Relaxed structures from a DFT study of the Ru vacancy at the coherent twin boundary on (10-11) in Ru (P63/mmc)

They can include metastable forms and reference structures, such as a clean host or a free molecule. Learned potentials proposed many of the starting structures, and made any amorphous part.

A guest at one site (Ru251), relaxed in r2SCAN:
251
Lattice="0 -9.7272 0 9.465 4.8636 0 0 0 37.0777" pbc="T T T"
Ru 0.003 -4.656 0.801
Ru 5.406 -4.656 0.801
Ru 2.704 -4.648 0.835
Ru 8.111 -4.648 0.808
Ru 1.383 0.228 0.792
Ru 4.025 0.228 0.792
Ru 6.763 0.216 0.808
Ru 0.016 -7.268 1.148
Ru 1.358 -2.4 1.143
Ru 4.05 -2.4 1.143
Ru 6.788 -2.404 1.144
Ru 5.392 2.459 1.148
Ru 8.086 2.46 1.144
Ru 1.387 -5.769 2.829
Ru 4.021 -5.769 2.829
Ru 2.704 -0.894 2.85
Ru 5.416 -0.921 2.839
Ru 9.457 3.943 2.839
Ru 6.76 -5.777 2.854
Ru 8.113 -0.913 2.854
Ru 1.361 -8.385 3.185
Ru 0.003 -3.537 3.197
Ru 2.704 -3.532 3.191
Ru 5.405 -3.537 3.197
Ru 8.109 -3.533 3.196
Ru 4.047 1.342 3.185
Ru 6.765 1.33 3.196
Ru 2.704 -6.91 4.902
Ru 5.413 -6.908 4.912
Ru 1.354 -2.045 4.914
Ru 4.055 -2.045 4.914
Ru 6.753 -2.04 4.914
Ru 9.46 -2.044 4.912
Ru 8.121 2.823 4.914
Ru 0.017 -9.51 5.216
Ru 1.349 -4.664 5.224
Ru 4.06 -4.664 5.224
Ru 6.763 -4.662 5.232
Ru 2.704 0.193 5.235
Ru 5.392 0.217 5.216
Ru 8.111 0.201 5.232
Ru 1.353 -8.029 6.936
Ru 0.001 -3.173 6.931
Ru 2.704 -3.183 6.925
Ru 5.408 -3.173 6.931
Ru 8.117 -3.169 6.927
Ru 4.055 1.698 6.936
Ru 6.757 1.694 6.927
Ru 2.704 -5.762 7.316
Ru 0 -5.749 7.322
Ru 5.408 -5.749 7.322
Ru 1.351 -0.88 7.324
Ru 4.057 -0.88 7.324
Ru 6.761 -0.884 7.325
Ru 8.113 3.98 7.325
Ru 0.001 -9.183 9.208
Ru 1.352 -6.942 9.213
Ru 4.056 -6.942 9.213
Ru 1.351 -4.319 9.212
Ru 4.057 -4.319 9.212
Ru 6.76 -4.32 9.21
Ru 0 -2.078 9.208
Ru 2.704 -2.081 9.206
Ru 5.409 -2.078 9.208
Ru 8.113 -2.08 9.209
Ru 2.704 0.542 9.206
Ru 5.407 0.544 9.208
Ru 8.114 0.543 9.21
Ru 6.761 2.783 9.209
Ru -0.001 -5.749 11.098
Ru 2.704 -5.749 11.097
Ru 5.409 -5.749 11.098
Ru 1.353 -0.886 11.097
Ru 4.056 -0.886 11.097
Ru 6.76 -0.887 11.098
Ru 8.113 3.977 11.098
Ru 1.352 -8.035 11.489
Ru 0.001 -3.171 11.487
Ru 2.704 -3.171 11.487
Ru 5.408 -3.171 11.487
Ru 8.112 -3.171 11.488
Ru 4.057 1.693 11.489
Ru 6.761 1.692 11.488
Ru 0 -9.524 13.188
Ru 1.352 -4.661 13.19
Ru 4.056 -4.661 13.19
Ru 6.76 -4.662 13.189
Ru 2.704 0.203 13.188
Ru 5.409 0.203 13.188
Ru 8.113 0.202 13.189
Ru 0 -6.908 13.509
Ru 2.704 -6.908 13.509
Ru 5.408 -6.908 13.509
Ru 1.352 -2.044 13.509
Ru 4.057 -2.044 13.509
Ru 6.761 -2.044 13.509
Ru 8.113 2.819 13.509
Ru 1.352 -8.393 15.232
Ru 0 -3.53 15.232
Ru 2.704 -3.53 15.231
Ru 5.408 -3.53 15.232
Ru 8.113 -3.53 15.232
Ru 4.057 1.334 15.232
Ru 6.761 1.334 15.232
Ru 1.352 -5.772 15.578
Ru 4.057 -5.772 15.578
Ru 6.761 -5.772 15.578
Ru 0 -0.908 15.578
Ru 2.704 -0.909 15.578
Ru 5.408 -0.908 15.578
Ru 8.113 -0.908 15.578
Ru 0 -7.267 17.287
Ru 2.704 -7.266 17.287
Ru 1.352 -2.403 17.287
Ru 4.057 -2.403 17.287
Ru 6.761 -2.403 17.287
Ru 5.409 2.461 17.287
Ru 8.113 2.461 17.287
Ru 0 -4.648 17.628
Ru 2.704 -4.648 17.628
Ru 5.409 -4.648 17.628
Ru 8.113 -4.648 17.628
Ru 1.352 0.216 17.628
Ru 4.056 0.216 17.628
Ru 6.761 0.216 17.628
Ru 1.352 -6.138 19.343
Ru 4.056 -6.138 19.343
Ru 6.761 -6.138 19.343
Ru 0 -1.274 19.343
Ru 2.704 -1.274 19.343
Ru 5.408 -1.274 19.343
Ru 8.113 -1.274 19.343
Ru 0 -8.383 19.684
Ru 1.352 -3.519 19.684
Ru 4.056 -3.519 19.684
Ru 6.761 -3.519 19.684
Ru 2.704 1.345 19.684
Ru 5.408 1.345 19.684
Ru 8.113 1.345 19.684
Ru 0 -5.014 21.392
Ru 2.704 -5.013 21.392
Ru 5.409 -5.014 21.392
Ru 8.113 -5.013 21.392
Ru 1.352 -0.15 21.392
Ru 4.056 -0.15 21.392
Ru 6.761 -0.15 21.392
Ru 1.352 -7.255 21.739
Ru 4.056 -7.255 21.739
Ru 0 -2.392 21.739
Ru 2.704 -2.392 21.739
Ru 5.409 -2.392 21.739
Ru 8.113 -2.392 21.739
Ru 6.761 2.472 21.739
Ru 0 -8.741 23.461
Ru 1.352 -3.878 23.461
Ru 4.056 -3.878 23.461
Ru 6.761 -3.878 23.461
Ru 2.704 0.986 23.461
Ru 5.408 0.986 23.461
Ru 8.113 0.986 23.461
Ru 0 -6.125 23.782
Ru 2.704 -6.124 23.781
Ru 5.409 -6.125 23.782
Ru 1.352 -1.261 23.782
Ru 4.056 -1.261 23.782
Ru 6.761 -1.26 23.781
Ru 8.112 3.603 23.781
Ru 1.353 -7.614 25.482
Ru 4.056 -7.614 25.482
Ru -0.001 -2.751 25.482
Ru 2.704 -2.751 25.483
Ru 5.409 -2.751 25.482
Ru 8.113 -2.751 25.483
Ru 6.76 2.113 25.483
Ru 1.352 -5.035 25.873
Ru 4.057 -5.035 25.873
Ru 6.761 -5.036 25.873
Ru 0 -0.173 25.874
Ru 2.704 -0.173 25.873
Ru 5.408 -0.173 25.874
Ru 8.113 -0.172 25.873
Ru 1.352 -8.706 27.76
Ru 0 -6.466 27.761
Ru 2.704 -6.465 27.762
Ru 5.408 -6.466 27.761
Ru 0 -3.842 27.762
Ru 2.704 -3.842 27.762
Ru 5.408 -3.842 27.762
Ru 8.112 -3.841 27.761
Ru 1.352 -1.602 27.76
Ru 4.056 -1.602 27.76
Ru 6.761 -1.601 27.761
Ru 4.057 1.021 27.76
Ru 6.761 1.022 27.761
Ru 8.113 3.263 27.761
Ru 1.35 -5.036 29.648
Ru 4.058 -5.036 29.648
Ru 6.76 -5.037 29.648
Ru 0 -0.171 29.649
Ru 2.704 -0.174 29.648
Ru 5.408 -0.171 29.649
Ru 8.114 -0.173 29.648
Ru 1.351 -7.615 30.037
Ru 4.058 -7.615 30.037
Ru 0.001 -2.752 30.042
Ru 2.704 -2.752 30.042
Ru 5.408 -2.752 30.042
Ru 8.111 -2.75 30.041
Ru 6.762 2.113 30.041
Ru 0 -6.125 31.746
Ru 2.704 -6.127 31.732
Ru 5.408 -6.125 31.746
Ru 1.352 -1.26 31.74
Ru 4.057 -1.26 31.74
Ru 6.76 -1.261 31.741
Ru 8.114 3.603 31.741
Ru 1.354 -3.882 32.058
Ru 4.054 -3.882 32.058
Ru 6.759 -3.877 32.061
Ru 9.463 -3.879 32.062
Ru 2.704 0.995 32.064
Ru 5.41 0.985 32.062
Ru 8.114 0.987 32.061
Ru 1.356 -7.258 33.775
Ru 4.052 -7.258 33.775
Ru 0.002 -2.385 33.79
Ru 2.704 -2.387 33.776
Ru 5.407 -2.385 33.79
Ru 8.111 -2.393 33.78
Ru 6.763 2.471 33.78
Ru 0.015 -5.028 34.148
Ru 2.704 -5.001 34.128
Ru 5.393 -5.028 34.148
Ru 8.112 -5.008 34.127
Ru 1.355 -0.145 34.131
Ru 4.053 -0.145 34.131
Ru 6.762 -0.144 34.127
Ru 0.007 -8.373 35.841
Ru 1.355 -3.517 35.83
Ru 4.054 -3.517 35.83
Ru 6.761 -3.516 35.832
Ru 8.113 1.347 35.832
Ru 5.402 1.354 35.841
Ru 2.704 1.335 35.867
Ru 1.364 -6.146 36.182
Ru 4.045 -6.146 36.182
Ru 6.766 -6.135 36.169
Ru 0.005 -1.272 36.181
Ru 2.704 -1.266 36.175
Ru 5.404 -1.272 36.181
Ru 8.108 -1.271 36.169

A guest at one site (Ru251), relaxed in r2SCAN:
251
Lattice="0 -9.7272 0 9.465 4.8636 0 0 0 37.0777" pbc="T T T"
Ru 0.006 -4.651 0.806
Ru 2.698 -4.651 0.806
Ru 5.436 -4.646 0.805
Ru 8.13 -4.646 0.802
Ru 4.039 0.217 0.802
Ru 6.734 0.217 0.805
Ru 1.352 -2.401 1.113
Ru 6.759 -2.402 1.141
Ru 5.41 2.462 1.141
Ru 0.032 -7.279 1.158
Ru 2.672 -7.279 1.158
Ru 4.054 -2.394 1.15
Ru 8.115 2.469 1.15
Ru 1.352 -5.778 2.846
Ru 4.052 -5.775 2.839
Ru 0.014 -0.9 2.838
Ru 2.691 -0.9 2.838
Ru 8.117 -0.911 2.839
Ru 6.755 -5.775 2.852
Ru 5.414 -0.912 2.852
Ru 1.352 -8.38 3.163
Ru 0.003 -3.532 3.196
Ru 2.701 -3.532 3.196
Ru 5.409 -3.531 3.194
Ru 8.12 -3.54 3.185
Ru 4.049 1.324 3.185
Ru 6.76 1.332 3.194
Ru 0.003 -6.912 4.909
Ru 2.702 -6.912 4.909
Ru 5.408 -6.912 4.912
Ru 1.352 -2.056 4.913
Ru 4.041 -2.028 4.892
Ru 6.761 -2.049 4.912
Ru 8.129 2.835 4.892
Ru 0.005 -9.522 5.237
Ru 1.352 -4.666 5.239
Ru 4.056 -4.667 5.223
Ru 6.759 -4.66 5.235
Ru 2.699 0.205 5.237
Ru 5.411 0.204 5.235
Ru 8.114 0.197 5.223
Ru 1.352 -8.043 6.93
Ru 0.001 -3.167 6.933
Ru 2.703 -3.167 6.933
Ru 5.406 -3.171 6.931
Ru 8.112 -3.169 6.929
Ru 4.057 1.694 6.929
Ru 6.763 1.692 6.931
Ru 0 -5.748 7.323
Ru 2.704 -5.748 7.323
Ru 5.408 -5.75 7.322
Ru 1.352 -0.884 7.333
Ru 4.055 -0.887 7.316
Ru 6.761 -0.886 7.322
Ru 8.114 3.977 7.316
Ru 0.001 -9.182 9.214
Ru 1.352 -6.941 9.209
Ru 4.056 -6.944 9.21
Ru 1.352 -4.318 9.207
Ru 4.057 -4.319 9.206
Ru 6.759 -4.319 9.21
Ru 2.707 -2.079 9.211
Ru 5.408 -2.079 9.209
Ru 8.113 -2.08 9.21
Ru 2.703 0.545 9.214
Ru 5.41 0.545 9.21
Ru 8.113 0.544 9.206
Ru 6.761 2.785 9.209
Ru 9.462 2.784 9.211
Ru 0 -5.75 11.099
Ru 2.704 -5.75 11.099
Ru 5.409 -5.749 11.097
Ru 1.352 -0.885 11.097
Ru 4.057 -0.884 11.097
Ru 6.76 -0.886 11.097
Ru 8.112 3.98 11.097
Ru 1.352 -8.034 11.488
Ru 0 -3.171 11.489
Ru 2.704 -3.171 11.489
Ru 5.408 -3.171 11.487
Ru 8.112 -3.169 11.489
Ru 4.057 1.695 11.489
Ru 6.761 1.692 11.487
Ru 0 -9.524 13.189
Ru 1.352 -4.661 13.189
Ru 4.057 -4.66 13.188
Ru 6.76 -4.661 13.189
Ru 2.704 0.203 13.189
Ru 5.409 0.203 13.189
Ru 8.113 0.204 13.188
Ru 0 -6.907 13.51
Ru 2.704 -6.907 13.51
Ru 5.409 -6.907 13.51
Ru 1.352 -2.044 13.509
Ru 4.056 -2.043 13.509
Ru 6.761 -2.044 13.51
Ru 8.113 2.821 13.509
Ru 1.352 -8.393 15.232
Ru 0 -3.529 15.232
Ru 2.704 -3.529 15.232
Ru 5.409 -3.529 15.232
Ru 8.113 -3.529 15.231
Ru 4.056 1.335 15.231
Ru 6.76 1.334 15.232
Ru 1.352 -5.772 15.579
Ru 4.057 -5.771 15.578
Ru 6.761 -5.771 15.579
Ru 0 -0.908 15.578
Ru 2.704 -0.908 15.578
Ru 5.409 -0.908 15.579
Ru 8.113 -0.908 15.578
Ru 0 -7.266 17.287
Ru 2.704 -7.266 17.287
Ru 1.352 -2.402 17.287
Ru 4.056 -2.402 17.287
Ru 6.761 -2.403 17.287
Ru 5.409 2.461 17.287
Ru 8.113 2.461 17.287
Ru 0 -4.647 17.628
Ru 2.704 -4.647 17.628
Ru 5.408 -4.647 17.628
Ru 8.113 -4.647 17.628
Ru 1.352 0.216 17.628
Ru 4.056 0.216 17.628
Ru 6.761 0.216 17.628
Ru 1.352 -6.137 19.343
Ru 4.056 -6.137 19.343
Ru 6.761 -6.137 19.343
Ru 0 -1.274 19.343
Ru 2.704 -1.274 19.343
Ru 5.409 -1.274 19.343
Ru 8.113 -1.274 19.343
Ru 0 -8.382 19.684
Ru 1.352 -3.518 19.684
Ru 4.056 -3.518 19.684
Ru 6.761 -3.518 19.684
Ru 2.704 1.345 19.684
Ru 5.409 1.345 19.684
Ru 8.113 1.345 19.684
Ru 0 -5.013 21.393
Ru 2.704 -5.013 21.393
Ru 5.409 -5.013 21.393
Ru 8.113 -5.013 21.393
Ru 1.352 -0.149 21.393
Ru 4.056 -0.149 21.393
Ru 6.761 -0.15 21.393
Ru 1.352 -7.255 21.739
Ru 4.056 -7.255 21.739
Ru 0 -2.392 21.739
Ru 2.704 -2.392 21.739
Ru 5.409 -2.392 21.739
Ru 8.113 -2.392 21.739
Ru 6.761 2.472 21.739
Ru 0 -8.741 23.462
Ru 1.352 -3.878 23.461
Ru 4.056 -3.878 23.462
Ru 6.761 -3.878 23.461
Ru 2.704 0.986 23.462
Ru 5.408 0.986 23.461
Ru 8.113 0.986 23.462
Ru 0 -6.124 23.782
Ru 2.704 -6.124 23.782
Ru 5.408 -6.124 23.782
Ru 1.352 -1.261 23.782
Ru 4.057 -1.261 23.782
Ru 6.761 -1.26 23.782
Ru 8.113 3.603 23.782
Ru 1.352 -7.614 25.483
Ru 4.056 -7.615 25.482
Ru 0 -2.751 25.483
Ru 2.705 -2.751 25.483
Ru 5.409 -2.75 25.483
Ru 8.113 -2.752 25.482
Ru 6.76 2.113 25.483
Ru 1.352 -5.035 25.874
Ru 4.056 -5.036 25.874
Ru 6.76 -5.036 25.873
Ru 0 -0.173 25.873
Ru 2.704 -0.173 25.873
Ru 5.409 -0.172 25.873
Ru 8.113 -0.173 25.874
Ru 1.352 -8.705 27.761
Ru 0 -6.465 27.763
Ru 2.705 -6.465 27.763
Ru 5.408 -6.465 27.761
Ru 0 -3.841 27.762
Ru 2.704 -3.841 27.762
Ru 5.409 -3.842 27.761
Ru 8.112 -3.843 27.762
Ru 1.352 -1.6 27.76
Ru 4.057 -1.603 27.759
Ru 6.762 -1.601 27.761
Ru 4.057 1.021 27.762
Ru 6.76 1.022 27.761
Ru 8.112 3.261 27.759
Ru 6.759 -5.036 29.649
Ru 0.001 -0.173 29.646
Ru 2.703 -0.173 29.646
Ru 5.411 -0.172 29.649
Ru 1.352 -5.035 29.652
Ru 4.056 -5.037 29.651
Ru 8.113 -0.174 29.651
Ru 1.352 -7.613 30.04
Ru 4.056 -7.615 30.04
Ru 0.001 -2.751 30.041
Ru 2.704 -2.751 30.041
Ru 5.409 -2.752 30.041
Ru 8.113 -2.751 30.04
Ru 6.76 2.111 30.041
Ru 2.706 -6.128 31.738
Ru 5.408 -6.124 31.738
Ru 1.352 -1.251 31.745
Ru 4.056 -1.262 31.741
Ru 6.762 -1.26 31.738
Ru 9.463 -1.265 31.738
Ru 8.113 3.601 31.741
Ru 0 -8.747 32.057
Ru 1.352 -3.867 32.068
Ru 4.056 -3.877 32.061
Ru 6.766 -3.879 32.065
Ru 2.705 0.98 32.057
Ru 5.404 0.984 32.065
Ru 8.114 0.987 32.061
Ru 4.039 -7.27 33.798
Ru 1.352 -7.244 33.779
Ru 2.707 -2.389 33.788
Ru 5.409 -2.389 33.782
Ru 8.13 -2.406 33.798
Ru 6.76 2.475 33.782
Ru 9.462 2.474 33.788
Ru 0.001 -5.012 34.127
Ru 2.703 -5.012 34.127
Ru 5.4 -5.017 34.126
Ru 8.109 -5.013 34.127
Ru 6.769 -0.153 34.126
Ru 1.352 -0.148 34.138
Ru 4.06 -0.149 34.127
Ru 0.007 -8.392 35.842
Ru 1.352 -3.515 35.835
Ru 4.053 -3.511 35.83
Ru 6.758 -3.516 35.829
Ru 2.697 1.336 35.842
Ru 5.411 1.348 35.829
Ru 8.116 1.352 35.83
Ru 1.352 -6.153 36.171
Ru 4.064 -6.126 36.181
Ru 6.761 -6.133 36.167
Ru 0.034 -1.279 36.192
Ru 2.67 -1.279 36.192
Ru 5.408 -1.27 36.167
Ru 8.105 -1.262 36.181
